Relaxed surfaces of SiRu2 (Fm-3m)

Miller indices refer to the conventional cell with roughly a = 5.6 Å. A slab's termination, or an adsorbate's site, needn't be the most stable one. Unless it was free, the lattice is the bulk crystal's, which may come from another functional.

A (210) slab (20 Ru and 10 Si atoms), relaxed in r2SCAN:
30
Lattice="5.5875 0 0 -2.7938 6.247 0 0 0 26.9141" pbc="T T F"
Si 0.006 3.939 7.863
Ru 1.32 1.924 8.489
Ru 4.314 1.909 8.487
Ru 2.804 0.001 8.687
Si 2.817 6.181 9.09
Ru -1.439 4.266 9.705
Ru 1.474 4.259 9.695
Si 2.824 2.38 10.4
Ru 4.243 0.581 10.948
Ru 1.391 0.593 10.952
Si 0.019 5.004 11.549
Ru -1.363 3.133 12.209
Ru 1.39 3.126 12.19
Si 0.009 1.262 12.869
Ru -1.392 5.615 13.446
Ru 1.392 5.63 13.469
Si 2.785 3.735 14.046
Ru 1.403 1.871 14.725
Ru 4.157 1.865 14.705
Si -0.019 6.241 15.365
Ru -1.449 4.416 15.966
Ru 1.403 4.404 15.962
Si -0.031 2.618 16.514
Ru 1.319 0.739 17.219
Ru 4.233 0.732 17.209
Si 2.771 5.064 17.824
Ru -0.01 4.996 18.227
Ru 1.474 3.074 18.425
Ru 4.067 3.089 18.427
Si 2.788 1.059 19.051

A (210) slab (20 Ru and 10 Si atoms), relaxed in r2SCAN with the first 12 atoms held:
30
Lattice="5.5875 0 0 -2.7938 6.247 0 0 0 26.2894" pbc="T T F"
Si 0 1.249 10.958
Ru -1.397 5.622 11.583
Ru 1.397 5.622 11.583
Si 2.794 3.748 12.208
Ru 1.397 1.874 12.832
Ru 4.191 1.874 12.832
Si 2.794 0 13.457
Ru -1.397 4.373 14.082
Ru 1.397 4.373 14.082
Si 0 2.499 14.706
Ru 1.397 0.625 15.331
Ru 4.191 0.625 15.331
Si 2.794 5.792 7.521
Ru -1.23 4.132 7.895
Ru 1.23 4.132 7.895
Si 2.794 2.422 8.492
Ru 1.39 0.592 9.069
Ru 4.197 0.592 9.069
Si 0 5.033 9.735
Ru -1.374 3.123 10.344
Ru 1.374 3.123 10.344
Si 2.794 5.017 15.951
Ru -1.36 3.223 16.65
Ru 1.36 3.223 16.65
Si 2.794 1.361 17.061
Ru -1.524 5.899 17.893
Ru 1.524 5.899 17.893
Si 0 4.068 18.414
Ru 1.247 1.875 18.86
Ru 4.341 1.875 18.86

A (110) slab (16 Ru and 8 Si atoms), relaxed in r2SCAN:
24
Lattice="3.951 0 0 0 5.5875 0 0 0 28.2484" pbc="T T F"
Si 0 0 7.213
Ru 1.975 1.519 7.233
Ru 1.975 4.068 7.233
Ru 0 1.416 9.158
Si 1.975 2.794 9.242
Ru 0 4.172 9.158
Si 0 0 11.126
Ru 1.975 1.394 11.17
Ru 1.975 4.194 11.17
Ru 0 1.392 13.133
Si 1.975 2.794 13.141
Ru 0 4.195 13.133
Si 0 0 15.107
Ru 1.975 1.401 15.115
Ru 1.975 4.186 15.115
Ru 0 1.4 17.078
Si 1.975 2.794 17.122
Ru 0 4.188 17.078
Si 0 0 19.006
Ru 1.975 1.378 19.091
Ru 1.975 4.21 19.091
Ru 0 1.274 21.016
Si 1.975 2.794 21.035
Ru 0 4.313 21.016

A (311) slab (36 Ru and 18 Si atoms), relaxed in r2SCAN with the first 22 atoms held:
54
Lattice="6.8433 0 0 2.2811 7.5655 0 0 0 29.1611" pbc="T T F"
Ru 0 0 11.843
Ru 1.141 3.783 11.843
Si 4.562 0.688 12.264
Si 5.703 4.471 12.264
Ru 2.281 1.376 12.685
Ru 3.422 5.158 12.685
Ru 4.562 2.751 13.528
Ru 5.703 6.534 13.528
Si 2.281 3.439 13.949
Si 3.422 7.222 13.949
Ru 5.703 0.344 14.37
Ru 6.843 4.127 14.37
Ru 1.141 1.719 15.212
Ru 2.281 5.502 15.212
Si 5.703 2.407 15.634
Si 6.843 6.19 15.634
Ru 3.422 3.095 16.055
Ru 4.562 6.878 16.055
Ru 4.562 0.688 16.897
Ru 5.703 4.471 16.897
Si 2.281 1.376 17.318
Si 3.422 5.158 17.318
Si 7.476 3.937 7.45
Si 6.339 0.153 7.451
Ru 4.135 0.818 7.677
Ru 5.272 4.602 7.677
Ru 6.599 2.138 8.531
Ru 7.741 5.92 8.53
Si 4.38 2.807 8.934
Si 5.523 6.59 8.938
Ru 2.145 3.48 9.211
Ru 3.288 7.263 9.213
Ru 3.353 1.055 10.247
Ru 4.494 4.835 10.246
Si 1.096 1.733 10.514
Si 2.237 5.516 10.513
Ru 5.655 2.423 11.016
Ru 6.797 6.204 11.018
Ru 7.984 5.797 17.723
Ru 6.887 2.062 17.771
Ru 2.291 3.472 18.637
Ru 3.502 7.17 18.609
Si 5.804 0.301 18.896
Si 6.789 4.104 18.959
Ru 3.561 1.029 19.415
Ru 4.528 4.774 19.512
Ru 5.707 2.355 20.233
Ru 7 6.159 20.229
Ru 1.259 1.676 20.443
Si 3.448 2.988 20.742
Si 4.75 6.901 20.66
Ru 1.263 4.076 21.032
Ru 2.291 7.266 21.031
Ru 3.307 5.211 21.711

A (100) slab (24 Ru and 12 Si atoms), relaxed in r2SCAN:
36
Lattice="5.5875 0 0 0 5.5875 0 0 0 31.1826" pbc="T T F"
Si 0 0 7.83
Ru 1.546 1.546 8.645
Ru 4.042 1.546 8.645
Ru 1.546 4.042 8.645
Ru 4.042 4.042 8.645
Si 2.794 0 10.057
Si 0 2.794 10.057
Ru 1.402 1.402 11.392
Ru 4.185 1.402 11.392
Ru 1.402 4.185 11.392
Ru 4.185 4.185 11.392
Si 0 0 12.774
Si 2.794 2.794 12.795
Ru 1.395 1.395 14.177
Ru 4.192 1.395 14.177
Ru 1.395 4.192 14.177
Ru 4.192 4.192 14.177
Si 2.794 0 15.591
Si 0 2.794 15.591
Ru 1.398 1.398 17.005
Ru 4.189 1.398 17.005
Ru 1.398 4.189 17.005
Ru 4.189 4.189 17.005
Si 0 0 18.387
Si 2.794 2.794 18.408
Ru 1.391 1.391 19.79
Ru 4.196 1.391 19.79
Ru 1.391 4.196 19.79
Ru 4.196 4.196 19.79
Si 2.794 0 21.125
Si 0 2.794 21.125
Ru 1.248 1.248 22.537
Ru 4.339 1.248 22.537
Ru 1.248 4.339 22.537
Ru 4.339 4.339 22.537
Si 2.794 2.794 23.352

A (100) slab (48 Ru and 24 Si atoms), relaxed in r2SCAN with the first 24 atoms held:
72
Lattice="5.5875 0 0 0 11.175 0 0 0 29.7857" pbc="T T F"
Si 0 0 12.798
Si 2.794 2.794 12.798
Si 0 5.588 12.798
Si 2.794 8.381 12.798
Ru 1.397 1.397 14.194
Ru 4.191 1.397 14.194
Ru 1.397 4.191 14.194
Ru 4.191 4.191 14.194
Ru 1.397 6.984 14.194
Ru 4.191 6.984 14.194
Ru 1.397 9.778 14.194
Ru 4.191 9.778 14.194
Si 2.794 0 15.591
Si 0 2.794 15.591
Si 2.794 5.588 15.591
Si 0 8.381 15.591
Ru 1.397 1.397 16.988
Ru 4.191 1.397 16.988
Ru 1.397 4.191 16.988
Ru 4.191 4.191 16.988
Ru 1.397 6.984 16.988
Ru 4.191 6.984 16.988
Ru 1.397 9.778 16.988
Ru 4.191 9.778 16.988
Si 0.002 0 7.406
Si 2.796 2.794 7.406
Si 5.573 5.588 7.413
Si 2.779 8.381 7.413
Ru 1.402 1.393 8.646
Ru 4.196 1.401 8.646
Ru 1.392 4.19 8.636
Ru 4.186 9.779 8.636
Ru 4.184 4.188 8.658
Ru 1.381 6.987 8.651
Ru 4.175 6.982 8.651
Ru 1.39 9.781 8.658
Si 2.804 0 10.003
Si 0.01 2.794 10.003
Si 2.776 5.585 10.005
Si 5.57 8.383 10.005
Ru 1.406 1.388 11.408
Ru 4.2 1.405 11.408
Ru 1.391 4.187 11.415
Ru 4.188 4.194 11.406
Ru 1.386 6.991 11.41
Ru 4.18 6.977 11.41
Ru 1.394 9.775 11.406
Ru 4.184 9.782 11.415
Si 2.769 2.863 18.316
Si 5.563 11.106 18.316
Si 0.009 5.522 18.378
Si 2.803 8.447 18.378
Ru 3.743 1.104 19.613
Ru 0.95 1.689 19.613
Ru 1.598 6.854 19.727
Ru 4.391 7.115 19.727
Ru 4.468 3.731 19.832
Ru 1.674 10.238 19.832
Ru 1.532 4.211 19.904
Ru 4.326 9.758 19.904
Si 3.281 5.456 20.899
Si 0.487 8.513 20.899
Ru 0.051 0.329 21.609
Ru 2.844 2.465 21.609
Si 3.119 0.007 21.693
Si 0.325 2.787 21.693
Ru 5.41 6.62 22.121
Ru 2.616 7.349 22.121
Ru 1.588 4.804 22.467
Ru 4.382 9.164 22.467
Ru 4.394 4.335 22.567
Ru 1.6 9.634 22.567
